Relaxed point defects in AgScO2 (P63/mmc)

Each is one defect in a periodic cell, named by the atoms that it adds and removes. Nearby atoms may have rearranged, and its site needn't be the most stable one. Unless it was free, the lattice is the bulk crystal's, which may come from another functional.

One O vacancy (Ag18O35Sc18, charge +2), loosely relaxed in r2SCAN:
71
Lattice="9.6117 0 0 4.8059 8.324 0 0 0 12.4015" pbc="T T T"
Sc 3.21 0.001 0.021
Sc 6.408 0 0.02
Sc 9.615 5.552 0.023
Sc 4.809 2.763 0.085
Sc 6.424 5.554 0.086
Sc 12.808 5.555 0.086
O 3.144 1.883 1.022
O 6.473 1.881 1.023
O 8.017 4.553 1.025
O 11.214 4.553 1.024
O 6.35 7.438 1.02
O 12.876 7.438 1.022
O 4.809 4.624 1.059
O 9.615 7.4 1.05
Ag 3.112 1.868 3.1
Ag 6.506 1.85 3.102
Ag 9.634 1.875 3.058
Ag 8.052 4.535 3.099
Ag 11.187 4.536 3.101
Ag 4.801 4.619 3.113
Ag 9.62 7.409 3.122
Ag 6.355 7.483 3.096
Ag 12.865 7.488 3.1
O 4.804 4.623 5.149
O 6.404 7.417 5.15
O 3.187 1.842 5.156
O 6.423 1.841 5.158
O 9.612 1.848 5.204
O 8.024 4.611 5.153
O 11.201 4.613 5.156
O 9.612 7.399 5.173
O 12.817 7.415 5.155
Sc 9.611 0.005 6.22
Sc 4.806 2.771 6.174
Sc 8.016 2.77 6.222
Sc 11.209 2.771 6.223
Sc 6.411 5.553 6.17
Sc 9.614 5.553 6.214
Sc 12.813 5.553 6.175
Sc 8.013 8.322 6.214
Sc 11.213 8.321 6.217
O 4.807 0.937 7.239
O 3.214 3.706 7.211
O 6.402 3.707 7.208
O 4.81 6.465 7.21
O 8.002 6.468 7.238
O 11.224 6.468 7.242
O 1.614 0.919 7.255
O 8.003 0.92 7.256
O 9.613 3.713 7.256
Ag 1.589 0.934 9.314
Ag 4.807 0.93 9.316
Ag 8.026 0.934 9.314
Ag 3.249 3.726 9.265
Ag 6.371 3.723 9.263
Ag 9.613 3.684 9.316
Ag 4.808 6.43 9.265
Ag 8.005 6.469 9.315
Ag 11.219 6.467 9.318
O 3.283 3.744 11.347
O 6.335 3.744 11.347
O 4.81 6.388 11.35
O 4.808 0.938 11.413
O 1.554 0.956 11.418
O 8.061 0.956 11.415
O 9.615 3.641 11.419
O 8.003 6.469 11.414
O 11.227 6.468 11.415
Sc 1.75 2.859 12.19
Sc 7.867 2.857 12.193
Sc 4.806 8.161 12.192

One O vacancy (Ag18O35Sc18, charge +1, atomic moments summing to 0.5 μB), loosely relaxed in r2SCAN:
71
Lattice="9.6117 0 0 4.8059 8.324 0 0 0 12.4015" pbc="T T T"
Sc 3.21 0.001 0.015
Sc 6.408 0.001 0.014
Sc 4.81 2.765 0.042
Sc 6.423 5.554 0.045
Sc 9.615 5.554 0.017
Sc 12.809 5.554 0.043
O 3.195 1.865 1.025
O 6.424 1.865 1.025
O 4.81 4.626 1.034
O 8.006 4.606 1.027
O 11.224 4.608 1.026
O 6.39 7.404 1.021
O 9.615 7.401 1.041
O 12.838 7.404 1.022
Ag 9.618 1.852 2.89
Ag 6.476 1.849 3.103
Ag 3.139 1.856 3.103
Ag 4.805 4.623 3.102
Ag 8.05 4.556 3.104
Ag 11.186 4.563 3.104
Ag 9.619 7.406 3.117
Ag 6.37 7.469 3.1
Ag 12.85 7.465 3.1
O 9.612 1.849 5.14
O 3.197 1.841 5.165
O 6.414 1.841 5.166
O 4.806 4.624 5.153
O 8.021 4.622 5.165
O 11.204 4.622 5.165
O 6.412 7.409 5.162
O 9.612 7.399 5.178
O 12.812 7.408 5.162
Sc 3.204 0 6.214
Sc 9.613 0.016 6.186
Sc 4.807 2.776 6.184
Sc 8.027 2.766 6.188
Sc 11.201 2.766 6.189
Sc 3.205 5.551 6.184
Sc 6.409 5.551 6.182
Sc 9.614 5.55 6.214
Sc 11.216 8.323 6.215
O 4.808 0.935 7.238
O 3.207 3.702 7.217
O 6.41 3.702 7.216
O 4.809 6.475 7.218
O 8.005 6.47 7.239
O 11.224 6.47 7.241
O 1.604 0.925 7.251
O 8.013 0.925 7.251
O 9.615 3.701 7.252
Ag 1.577 0.942 9.325
Ag 4.808 0.927 9.305
Ag 8.036 0.94 9.325
Ag 3.22 3.708 9.276
Ag 6.395 3.707 9.275
Ag 9.614 3.672 9.327
Ag 4.806 6.457 9.277
Ag 8.009 6.471 9.305
Ag 11.216 6.47 9.307
O 4.809 0.929 11.386
O 1.553 0.959 11.432
O 8.064 0.957 11.431
O 9.616 3.64 11.435
O 3.229 3.712 11.36
O 6.387 3.712 11.358
O 4.808 6.448 11.361
O 8.012 6.475 11.387
O 11.218 6.474 11.388
Sc 1.703 2.833 12.316
Sc 7.914 2.834 12.312
Sc 4.809 8.213 12.308

One Ag vacancy (Ag17O36Sc18, charge -1), loosely relaxed in r2SCAN:
71
Lattice="9.6117 0 0 4.8059 8.324 0 0 0 12.4015" pbc="T T T"
Sc 3.197 0.004 0.002
Sc 6.412 0.004 0.002
Sc 9.612 5.546 0.002
Sc 9.61 0.053 0.052
Sc 11.17 2.75 0.051
Sc 8.053 2.751 0.052
O 3.211 1.849 1.032
O 6.397 1.85 1.031
O 9.611 1.85 1.012
O 4.804 4.624 1.023
O 8.005 4.633 1.032
O 11.215 4.632 1.031
O 6.41 7.394 1.034
O 9.61 7.4 1.029
O 12.809 7.392 1.03
Ag 3.239 1.845 3.099
Ag 6.371 1.852 3.098
Ag 4.806 4.625 3.099
Ag 7.997 4.657 3.096
Ag 11.225 4.66 3.099
Ag 6.427 7.374 3.098
Ag 9.611 7.399 3.098
Ag 12.798 7.371 3.095
O 3.212 1.848 5.166
O 6.395 1.848 5.165
O 9.609 1.85 5.196
O 4.803 4.624 5.173
O 8.004 4.634 5.16
O 11.215 4.634 5.164
O 6.412 7.391 5.162
O 9.61 7.399 5.166
O 12.808 7.391 5.161
Sc 9.611 0.042 6.145
Sc 8.044 2.757 6.144
Sc 11.178 2.756 6.146
Sc 3.2 0.002 6.193
Sc 6.412 0.002 6.192
Sc 4.806 2.779 6.218
Sc 6.405 5.548 6.213
Sc 9.611 5.546 6.193
Sc 3.206 5.551 6.214
O 1.617 0.916 7.229
O 4.807 0.92 7.23
O 7.995 0.919 7.228
O 3.197 3.698 7.232
O 6.415 3.698 7.234
O 9.611 3.719 7.23
O 4.807 6.484 7.232
O 8.014 6.477 7.23
O 11.208 6.478 7.23
Ag 1.617 0.914 9.297
Ag 4.804 0.919 9.299
Ag 7.99 0.914 9.296
Ag 3.197 3.697 9.301
Ag 6.412 3.697 9.304
Ag 9.608 3.717 9.298
Ag 4.806 6.48 9.301
Ag 8.011 6.474 9.3
Ag 11.207 6.476 9.299
O 1.617 0.915 11.364
O 4.804 0.919 11.367
O 7.992 0.917 11.363
O 3.191 3.695 11.37
O 6.417 3.696 11.373
O 9.61 3.721 11.365
O 4.805 6.488 11.371
O 8.013 6.478 11.369
O 11.208 6.479 11.367
Sc 4.804 2.777 12.381
Sc 3.205 5.549 12.383
Sc 6.404 5.552 12.386

One Sc vacancy (Ag18O36Sc17, charge -3), relaxed in r2SCAN:
71
Lattice="9.6117 0 0 4.8059 8.324 0 0 0 12.4015" pbc="T T T"
Sc 9.612 5.548 0.026
O 8.01 4.624 1.005
O 11.216 4.625 1.005
O 9.614 7.399 1.005
O 3.212 1.853 1.062
O 6.401 1.853 1.061
O 9.611 2.081 1.126
O 4.807 4.615 1.063
O 6.606 7.282 1.125
O 12.633 7.291 1.114
Ag 3.21 1.853 3.103
Ag 6.406 1.855 3.103
Ag 9.615 1.89 3.112
Ag 4.81 4.619 3.104
Ag 8.01 4.626 3.059
Ag 11.218 4.626 3.059
Ag 6.446 7.38 3.11
Ag 9.614 7.4 3.06
Ag 12.781 7.378 3.104
O 9.612 1.846 5.186
O 3.212 1.854 5.188
O 6.397 1.855 5.188
O 4.805 4.612 5.188
O 8.003 4.62 5.161
O 11.22 4.619 5.16
O 6.405 7.4 5.185
O 9.61 7.406 5.161
O 12.817 7.399 5.181
Sc 0 -0.001 6.195
Sc 3.204 0.001 6.199
Sc 1.602 2.775 6.198
Sc 4.806 2.774 6.235
Sc 8.01 2.775 6.197
Sc 3.204 5.55 6.196
Sc 6.408 5.549 6.197
Sc 9.613 5.549 6.165
Sc 11.215 8.323 6.196
O 1.6 0.924 7.212
O 4.808 0.916 7.238
O 8.014 0.923 7.208
O 3.198 3.706 7.238
O 6.417 3.705 7.237
O 9.613 3.71 7.209
O 4.806 6.478 7.208
O 8.02 6.469 7.208
O 11.207 6.47 7.209
Ag 1.64 0.946 9.289
Ag 4.806 0.923 9.339
Ag 7.973 0.944 9.283
Ag 3.202 3.697 9.338
Ag 6.41 3.698 9.339
Ag 9.61 3.704 9.295
Ag 4.805 6.432 9.282
Ag 8.014 6.468 9.294
Ag 11.211 6.47 9.294
O 1.79 1.032 11.277
O 7.814 1.041 11.269
O 9.614 3.71 11.335
O 4.81 6.241 11.267
O 8.021 6.469 11.334
O 11.208 6.469 11.335
O 4.807 0.926 11.393
O 3.205 3.697 11.391
O 6.41 3.699 11.392
Sc 6.489 -0.001 12.397
Sc 1.564 2.705 12.399
Sc 8.051 2.707 12.398
Sc 4.807 2.776 12.373
Sc 3.246 5.616 12.396
Sc 6.37 5.617 12.398
Sc 7.931 8.323 12.399

One Sc vacancy (Ag18O36Sc17, charge -2, atomic moments summing to 0.9 μB), relaxed in r2SCAN:
71
Lattice="9.6117 0 0 4.8059 8.324 0 0 0 12.4015" pbc="T T T"
Sc 9.612 5.549 0.019
Sc 12.85 5.615 0.014
Sc 11.29 8.32 0.013
O 8.01 4.624 1.008
O 11.211 4.615 1.011
O 9.603 7.4 1.011
O 3.21 1.852 1.058
O 6.402 1.855 1.064
O 9.611 2.062 1.12
O 4.808 4.613 1.063
O 6.585 7.295 1.117
O 12.629 7.29 1.127
Ag 6.413 1.845 3.105
Ag 3.215 1.858 3.102
Ag 9.614 1.923 3.105
Ag 4.807 4.627 3.103
Ag 8.009 4.623 3.063
Ag 11.216 4.621 3.061
Ag 6.472 7.368 3.103
Ag 9.604 7.398 3.061
Ag 12.778 7.378 3.114
O 9.611 1.845 5.173
O 3.212 1.853 5.183
O 6.401 1.852 5.185
O 4.804 4.617 5.183
O 8.004 4.62 5.158
O 11.218 4.62 5.154
O 6.404 7.399 5.172
O 9.61 7.405 5.153
O 12.819 7.399 5.182
Sc 0 -0.001 6.195
Sc 1.602 2.775 6.196
Sc 4.807 2.776 6.228
Sc 8.012 2.777 6.198
Sc 6.41 5.549 6.196
Sc 9.612 5.549 6.171
Sc 12.813 5.551 6.199
Sc 8.01 8.322 6.196
Sc 11.215 8.32 6.198
O 1.6 0.924 7.208
O 4.809 0.916 7.24
O 8.015 0.925 7.218
O 3.199 3.705 7.243
O 6.416 3.704 7.238
O 9.615 3.707 7.215
O 4.808 6.478 7.219
O 8.018 6.471 7.215
O 11.206 6.47 7.217
Ag 1.643 0.946 9.278
Ag 4.817 0.925 9.334
Ag 7.949 0.955 9.288
Ag 3.204 3.702 9.336
Ag 6.41 3.699 9.333
Ag 9.613 3.696 9.296
Ag 4.805 6.399 9.288
Ag 8.007 6.478 9.295
Ag 11.203 6.464 9.299
O 1.793 1.035 11.264
O 7.833 1.03 11.274
O 9.613 3.709 11.336
O 4.81 6.262 11.273
O 8.018 6.47 11.336
O 11.211 6.471 11.343
O 4.818 0.925 11.383
O 3.21 3.707 11.385
O 6.409 3.698 11.387
Sc 3.132 0.008 12.382
Sc 1.572 2.706 12.382
Sc 8.043 2.717 12.397
Sc 4.808 2.773 12.38
Sc 6.376 5.604 12.399

One interstitial O atom (Ag18O37Sc18, charge -2), relaxed in r2SCAN:
73
Lattice="9.6117 0 0 4.8059 8.324 0 0 0 12.4015" pbc="T T T"
Sc 4.81 2.779 0.013
Sc 9.615 5.554 0
Sc 0.007 0.007 0.544
O 3.207 1.852 1.001
O 6.411 1.854 0.999
O 9.613 2.106 0.99
O 4.811 4.626 1
O 8.009 4.624 0.971
O 11.22 4.625 0.972
O 6.628 7.273 0.992
O 12.606 7.278 0.993
O 9.615 7.406 0.974
O 0.014 0.013 2.535
Ag 3.172 1.832 3.071
Ag 6.445 1.839 3.071
Ag 9.58 2.153 3.135
Ag 8.015 4.628 3.055
Ag 11.213 4.626 3.054
Ag 4.813 4.659 3.072
Ag 6.644 7.213 3.137
Ag 12.574 7.246 3.142
Ag 9.613 7.398 3.055
O 3.192 1.84 5.156
O 6.416 1.84 5.157
O 9.611 1.865 5.245
O 4.804 4.634 5.158
O 7.997 4.615 5.157
O 11.226 4.615 5.158
O 6.421 7.388 5.247
O 9.611 7.413 5.159
O 12.799 7.387 5.251
Sc 9.614 5.549 6.134
Sc 1.599 2.769 6.202
Sc 4.806 2.773 6.15
Sc 8.014 2.769 6.201
Sc 3.206 5.552 6.208
Sc 6.407 5.552 6.203
Sc 4.805 8.323 6.191
Sc 8.005 8.322 6.204
Sc 11.219 8.322 6.207
O 4.807 0.941 7.216
O 3.219 3.688 7.216
O 6.394 3.689 7.213
O 9.612 3.726 7.206
O 8.035 6.459 7.207
O 11.19 6.459 7.212
O 1.61 0.928 7.265
O 8.003 0.93 7.268
O 4.808 6.463 7.267
Ag 4.807 0.941 9.28
Ag 3.22 3.688 9.278
Ag 6.391 3.688 9.275
Ag 9.614 3.728 9.256
Ag 8.037 6.462 9.257
Ag 11.188 6.458 9.262
Ag 1.554 0.896 9.36
Ag 8.057 0.896 9.361
Ag 4.806 6.528 9.361
O 4.809 0.95 11.328
O 3.227 3.691 11.326
O 6.389 3.69 11.323
O 9.615 3.742 11.291
O 8.046 6.459 11.291
O 11.186 6.459 11.294
O 1.553 0.897 11.438
O 8.067 0.896 11.436
O 4.809 6.541 11.437
Sc 8.028 2.775 12.331
Sc 11.205 2.774 12.336
Sc 6.416 5.566 12.331
Sc 12.817 5.566 12.337
Sc 8.004 8.317 12.338
Sc 11.228 8.317 12.338

One interstitial O atom (Ag18O37Sc18, charge -1, atomic moments summing to 0.9 μB), relaxed in r2SCAN:
73
Lattice="9.6117 0 0 4.8059 8.324 0 0 0 12.4015" pbc="T T T"
Sc 4.801 2.773 0.016
Sc 9.617 5.554 0.009
Sc 0.026 0.018 0.449
O 3.198 1.847 1.007
O 6.411 1.854 1.004
O 9.591 2.073 1.01
O 4.811 4.624 1.004
O 8.003 4.621 0.986
O 11.222 4.626 0.994
O 6.585 7.271 1.012
O 12.678 7.317 1.016
O 9.617 7.406 0.999
O 0.177 0.116 2.589
Ag 3.197 1.849 3.076
Ag 6.406 1.849 3.074
Ag 9.53 2.18 3.103
Ag 4.802 4.622 3.074
Ag 8.017 4.63 3.062
Ag 11.233 4.64 3.068
Ag 6.637 7.16 3.106
Ag 12.63 7.274 3.137
Ag 9.634 7.406 3.072
O 7.997 4.615 5.144
O 3.187 1.837 5.154
O 6.41 1.836 5.154
O 9.599 1.87 5.191
O 4.796 4.63 5.154
O 11.219 4.613 5.154
O 6.42 7.374 5.194
O 9.606 7.407 5.156
O 12.794 7.383 5.23
Sc 4.799 2.769 6.154
Sc 8.008 2.767 6.201
Sc 11.205 2.767 6.201
Sc 6.401 5.548 6.202
Sc 9.61 5.546 6.15
Sc 12.814 5.549 6.213
Sc 4.804 8.322 6.168
Sc 8 8.318 6.203
Sc 11.215 8.319 6.213
O 1.594 0.92 7.249
O 4.798 0.933 7.217
O 3.208 3.685 7.216
O 6.393 3.688 7.206
O 9.607 3.714 7.208
O 8.022 6.459 7.21
O 11.189 6.458 7.222
O 8.012 0.925 7.253
O 4.808 6.472 7.252
Ag 4.801 0.934 9.282
Ag 8.056 0.896 9.349
Ag 3.21 3.687 9.28
Ag 6.386 3.685 9.268
Ag 9.613 3.718 9.265
Ag 4.805 6.526 9.348
Ag 8.029 6.465 9.267
Ag 11.191 6.461 9.28
Ag 1.548 0.891 9.354
O 4.808 0.938 11.338
O 3.218 3.695 11.335
O 6.381 3.685 11.322
O 9.615 3.734 11.311
O 8.04 6.463 11.312
O 11.194 6.464 11.324
O 1.549 0.895 11.447
O 8.069 0.896 11.432
O 4.81 6.54 11.429
Sc 8.01 2.779 12.316
Sc 11.211 2.784 12.341
Sc 6.41 5.55 12.317
Sc 12.822 5.568 12.348
Sc 8.015 8.317 12.346
Sc 11.232 8.32 12.351

One interstitial Ag atom (Ag19O36Sc18, charge +1), loosely relaxed in r2SCAN:
73
Lattice="9.6117 0 0 4.8059 8.324 0 0 0 12.4015" pbc="T T T"
O 3.243 1.872 1.01
O 6.406 1.852 1.012
O 9.574 1.87 1.013
O 4.804 4.627 1.011
O 8.013 4.628 1.009
O 11.213 4.614 0.999
O 6.406 7.357 1.005
O 9.598 7.408 0.998
O 12.826 7.407 1.001
Ag 1.622 0.904 2.395
Ag 6.41 1.831 3.08
Ag 3.711 2.132 3.145
Ag 9.133 2.113 3.138
Ag 8.069 4.624 3.075
Ag 11.217 4.614 3.067
Ag 4.783 4.657 3.079
Ag 6.396 6.824 3.145
Ag 9.595 7.4 3.067
Ag 12.814 7.404 3.069
O 6.405 1.857 5.142
O 4.809 4.619 5.141
O 8.003 4.62 5.139
O 11.212 4.618 5.127
O 9.605 7.399 5.128
O 12.816 7.399 5.128
O 3.225 1.86 5.163
O 9.584 1.859 5.16
O 6.401 7.375 5.165
Sc 4.805 2.774 6.219
Sc 8.007 2.774 6.214
Sc 11.211 2.777 6.165
Sc 6.407 5.55 6.213
Sc 9.614 5.549 6.164
Sc 12.81 5.551 6.164
Sc 8.01 8.32 6.166
Sc 11.213 8.319 6.162
Sc 14.411 8.321 6.171
O 1.602 0.927 7.188
O 4.812 0.912 7.202
O 8.002 0.915 7.205
O 3.195 3.711 7.203
O 6.409 3.702 7.228
O 9.618 3.709 7.204
O 4.792 6.472 7.204
O 8.023 6.473 7.203
O 11.213 6.475 7.189
Ag 1.599 0.927 9.265
Ag 4.817 0.916 9.267
Ag 7.997 0.916 9.269
Ag 3.198 3.714 9.269
Ag 6.409 3.701 9.287
Ag 9.613 3.712 9.269
Ag 4.791 6.469 9.268
Ag 8.021 6.469 9.267
Ag 11.212 6.475 9.264
O 4.816 0.926 11.338
O 8.002 0.927 11.341
O 3.206 3.71 11.34
O 6.409 3.702 11.349
O 9.61 3.706 11.342
O 4.802 6.47 11.339
O 8.014 6.47 11.338
O 11.214 6.478 11.347
O 1.6 0.928 11.361
Sc 11.215 2.807 12.318
Sc 8.037 8.311 12.307
Sc 14.389 8.309 12.314
Sc 4.812 2.78 12.36
Sc 8.001 2.78 12.363
Sc 6.407 5.542 12.361
Sc 9.617 5.555 12.374
Sc 12.811 5.556 12.378
Sc 11.214 8.321 12.381

One interstitial Sc atom (Ag18O36Sc19, charge +3), loosely relaxed in r2SCAN:
73
Lattice="9.6117 0 0 4.8059 8.324 0 0 0 12.4015" pbc="T T T"
Sc 4.828 2.789 0.011
Sc 7.99 2.787 0.011
Sc 6.408 5.527 0.012
Sc 9.619 5.555 0.014
Sc 12.809 5.555 0.014
Sc 11.214 8.315 0.016
O 11.213 4.559 0.975
O 9.554 7.431 0.976
O 12.871 7.431 0.976
O 3.072 1.774 1.067
O 6.408 1.848 1.055
O 9.744 1.774 1.072
O 4.805 4.627 1.056
O 8.011 4.625 1.056
O 6.408 7.553 1.07
Sc 1.607 0.927 2.104
Ag 6.426 1.805 3.112
Ag 8.063 4.636 3.11
Ag 11.218 4.585 3.055
Ag 4.783 4.676 3.112
Ag 9.576 7.416 3.056
Ag 12.839 7.415 3.056
Ag 3.695 2.136 3.182
Ag 9.133 2.145 3.178
Ag 6.425 6.84 3.178
O 4.816 4.614 5.15
O 7.995 4.614 5.147
O 11.21 4.613 5.11
O 9.601 7.4 5.111
O 12.818 7.4 5.111
O 3.207 1.85 5.158
O 6.404 1.863 5.15
O 9.6 1.852 5.154
O 6.403 7.39 5.154
Sc 4.804 2.773 6.24
Sc 8.005 2.774 6.239
Sc 11.212 2.782 6.183
Sc 6.406 5.545 6.237
Sc 9.618 5.552 6.165
Sc 12.806 5.552 6.163
Sc 8.016 8.317 6.184
Sc 11.211 8.313 6.163
Sc 14.405 8.317 6.181
O 1.6 0.924 7.17
O 4.813 0.909 7.206
O 8.002 0.911 7.203
O 3.194 3.713 7.206
O 9.618 3.711 7.204
O 4.791 6.474 7.202
O 8.024 6.472 7.203
O 11.212 6.473 7.192
O 6.407 3.7 7.254
Ag 1.6 0.925 9.212
Ag 4.841 0.94 9.264
Ag 7.976 0.939 9.262
Ag 3.234 3.722 9.264
Ag 6.411 3.703 9.327
Ag 9.58 3.72 9.262
Ag 4.801 6.438 9.26
Ag 8.012 6.437 9.261
Ag 11.212 6.471 9.273
O 1.601 0.925 11.288
O 7.975 0.975 11.349
O 3.263 3.704 11.35
O 9.551 3.706 11.348
O 4.831 6.421 11.348
O 7.985 6.418 11.347
O 4.839 0.976 11.351
O 6.409 3.701 11.427
O 11.213 6.474 11.378
Sc 11.212 2.854 12.113
Sc 8.077 8.283 12.111
Sc 14.349 8.285 12.115

O in place of one Ag atom (Ag17O37Sc18, charge +1, atomic moments summing to 1.9 μB), loosely relaxed in r2SCAN:
72
Lattice="9.6117 0 0 4.8059 8.324 0 0 0 12.4015" pbc="T T T"
Sc 4.771 2.744 0.035
Sc 6.382 5.526 0.042
Sc 9.575 5.519 0.025
Sc 12.779 5.524 0.033
Sc 7.975 8.292 0.024
Sc 11.175 8.293 0.001
O 6.382 1.829 1.042
O 4.771 4.599 1.05
O 7.971 4.576 1.042
O 6.354 7.376 1.034
O 9.583 7.373 1.043
O 12.797 7.38 1.026
O 3.171 1.826 1.054
O 11.186 4.587 1.056
O 9.482 1.757 1.18
O 9.162 1.475 2.503
Ag 3.271 1.842 3.124
Ag 6.445 1.895 3.106
Ag 4.815 4.641 3.119
Ag 8.012 4.648 3.114
Ag 11.244 4.69 3.12
Ag 6.436 7.386 3.109
Ag 9.617 7.409 3.115
Ag 12.868 7.468 3.092
O 6.443 1.886 5.149
O 12.854 7.435 5.143
O 3.257 1.88 5.176
O 9.663 1.895 5.234
O 4.849 4.66 5.174
O 8.054 4.673 5.169
O 11.256 4.672 5.169
O 6.463 7.433 5.165
O 9.655 7.435 5.175
Sc 3.251 0.035 6.219
Sc 6.456 0.034 6.202
Sc 9.656 0.081 6.156
Sc 1.616 2.794 6.174
Sc 4.846 2.818 6.227
Sc 8.097 2.797 6.166
Sc 3.252 5.587 6.218
Sc 6.454 5.591 6.217
Sc 9.658 5.589 6.22
O 4.865 0.962 7.245
O 8.032 0.952 7.239
O 3.246 3.742 7.243
O 6.457 3.734 7.235
O 4.849 6.52 7.23
O 11.265 6.519 7.247
O 1.666 0.949 7.253
O 9.658 3.762 7.261
O 8.056 6.511 7.251
Ag 1.604 0.934 9.316
Ag 4.803 0.927 9.31
Ag 8.001 0.927 9.297
Ag 3.202 3.7 9.303
Ag 6.402 3.7 9.29
Ag 9.622 3.694 9.328
Ag 4.807 6.462 9.284
Ag 8.018 6.474 9.316
Ag 11.222 6.475 9.31
O 1.543 0.931 11.411
O 4.767 0.904 11.389
O 7.996 0.909 11.382
O 9.594 3.624 11.428
O 3.164 3.669 11.391
O 6.352 3.684 11.368
O 4.774 6.416 11.362
O 7.979 6.444 11.396
O 11.179 6.438 11.389
Sc 7.909 2.783 12.332
Sc 4.775 8.218 12.31
Sc 1.638 2.777 12.391

O in place of one Ag atom (Ag17O37Sc18, charge -1, atomic moments summing to 1.8 μB), loosely relaxed in r2SCAN:
72
Lattice="9.6117 0 0 4.8059 8.324 0 0 0 12.4015" pbc="T T T"
Sc 4.802 2.793 0.01
Sc 8.039 2.771 0.035
Sc 11.178 2.769 0.033
Sc 9.609 5.563 0.034
Sc 9.609 0.058 0.051
O 9.607 1.874 0.95
O 3.203 1.857 1.035
O 6.401 1.857 1.037
O 4.802 4.649 1.031
O 7.994 4.647 1.048
O 11.222 4.647 1.045
O 6.422 7.397 1.024
O 9.608 7.426 1.046
O 12.793 7.397 1.021
Ag 3.233 1.859 3.106
Ag 6.384 1.866 3.107
Ag 4.807 4.609 3.107
Ag 7.995 4.654 3.112
Ag 11.223 4.659 3.11
Ag 6.55 7.311 3.086
Ag 12.665 7.312 3.084
Ag 9.608 7.423 3.113
O 9.606 0.138 3.545
O 6.544 7.321 5.144
O 12.675 7.32 5.144
O 3.208 1.847 5.173
O 6.399 1.847 5.173
O 9.611 1.988 5.192
O 4.803 4.635 5.179
O 7.997 4.636 5.172
O 11.22 4.636 5.171
O 9.609 7.412 5.176
Sc 9.61 0.046 5.805
Sc 3.203 0.007 6.244
Sc 6.408 0.007 6.244
Sc 4.805 2.782 6.181
Sc 8.042 2.764 6.194
Sc 11.181 2.764 6.195
Sc 9.612 5.55 6.174
Sc 6.41 5.552 6.256
Sc 12.81 5.552 6.255
O 1.568 0.892 7.166
O 4.806 0.94 7.248
O 8.043 0.892 7.166
O 3.211 3.697 7.245
O 6.399 3.696 7.247
O 4.804 6.54 7.159
O 9.61 3.742 7.258
O 8.03 6.473 7.258
O 11.192 6.473 7.259
Ag 4.802 6.533 9.249
Ag 1.571 0.897 9.252
Ag 4.803 0.94 9.309
Ag 8.032 0.899 9.252
Ag 3.206 3.701 9.307
Ag 6.395 3.701 9.308
Ag 9.609 3.739 9.314
Ag 8.022 6.479 9.314
Ag 11.192 6.478 9.314
O 1.614 0.925 11.345
O 7.991 0.927 11.345
O 4.803 6.497 11.345
O 4.803 0.943 11.373
O 3.202 3.708 11.372
O 6.403 3.709 11.373
O 9.608 3.753 11.376
O 8.02 6.487 11.379
O 11.196 6.488 11.378
Sc 3.197 0.021 12.386
Sc 6.408 0.022 12.386
Sc 6.4 5.562 12.369
Sc 12.818 5.562 12.366

O in place of one Ag atom (Ag17O37Sc18, charge -3), relaxed in r2SCAN:
72
Lattice="9.6117 0 0 4.8059 8.324 0 0 0 12.4015" pbc="T T T"
Sc 0.056 0.02 0.005
Sc 3.252 0.051 0.027
Sc 1.68 2.769 0.029
Sc 9.66 5.563 0.042
Sc 4.826 2.773 0.078
O 9.653 1.882 0.947
O 6.469 7.397 0.945
O 12.85 7.404 0.938
O 3.245 1.86 0.985
O 6.477 1.857 1.033
O 8.047 4.632 1.025
O 11.273 4.641 1.035
O 4.858 4.66 1.034
O 9.668 7.422 1.036
Ag 12.613 7.273 3.049
Ag 6.531 1.853 3.117
Ag 9.577 2.186 3.056
Ag 4.868 4.729 3.117
Ag 8.053 4.652 3.136
Ag 11.23 4.67 3.13
Ag 6.669 7.201 3.056
Ag 9.659 7.391 3.132
O 0.058 0.043 3.645
O 3.246 1.889 5.228
O 6.455 1.885 5.186
O 9.638 2.136 5.198
O 4.848 4.669 5.186
O 8.042 4.657 5.225
O 11.256 4.667 5.205
O 6.658 7.299 5.199
O 12.649 7.318 5.198
O 9.657 7.435 5.207
Sc 0.05 0.042 5.639
Sc 4.814 2.794 6.134
Sc 6.457 0.033 6.25
Sc 3.236 0.074 6.206
Sc 1.669 2.788 6.207
Sc 3.242 5.598 6.25
Sc 9.652 5.585 6.196
Sc 8.065 2.81 6.276
Sc 6.454 5.601 6.276
O 1.57 0.921 7.153
O 8.097 0.928 7.161
O 4.839 6.566 7.162
O 4.862 0.974 7.268
O 3.263 3.746 7.268
O 6.421 3.721 7.27
O 9.66 3.773 7.295
O 8.088 6.5 7.294
O 11.226 6.497 7.292
Ag 1.58 0.912 9.224
Ag 8.097 0.919 9.233
Ag 4.844 6.551 9.234
Ag 4.868 0.957 9.311
Ag 3.263 3.737 9.312
Ag 6.432 3.713 9.314
Ag 9.66 3.751 9.325
Ag 8.08 6.49 9.325
Ag 11.232 6.485 9.324
O 1.646 0.936 11.318
O 8.051 0.941 11.324
O 4.853 6.483 11.324
O 4.872 0.947 11.369
O 3.266 3.724 11.37
O 6.44 3.704 11.373
O 9.667 3.742 11.375
O 8.085 6.48 11.375
O 11.243 6.477 11.376
Sc 6.459 0.017 12.387
Sc 8.066 2.79 12.371
Sc 3.257 5.565 12.386
Sc 6.461 5.568 12.372
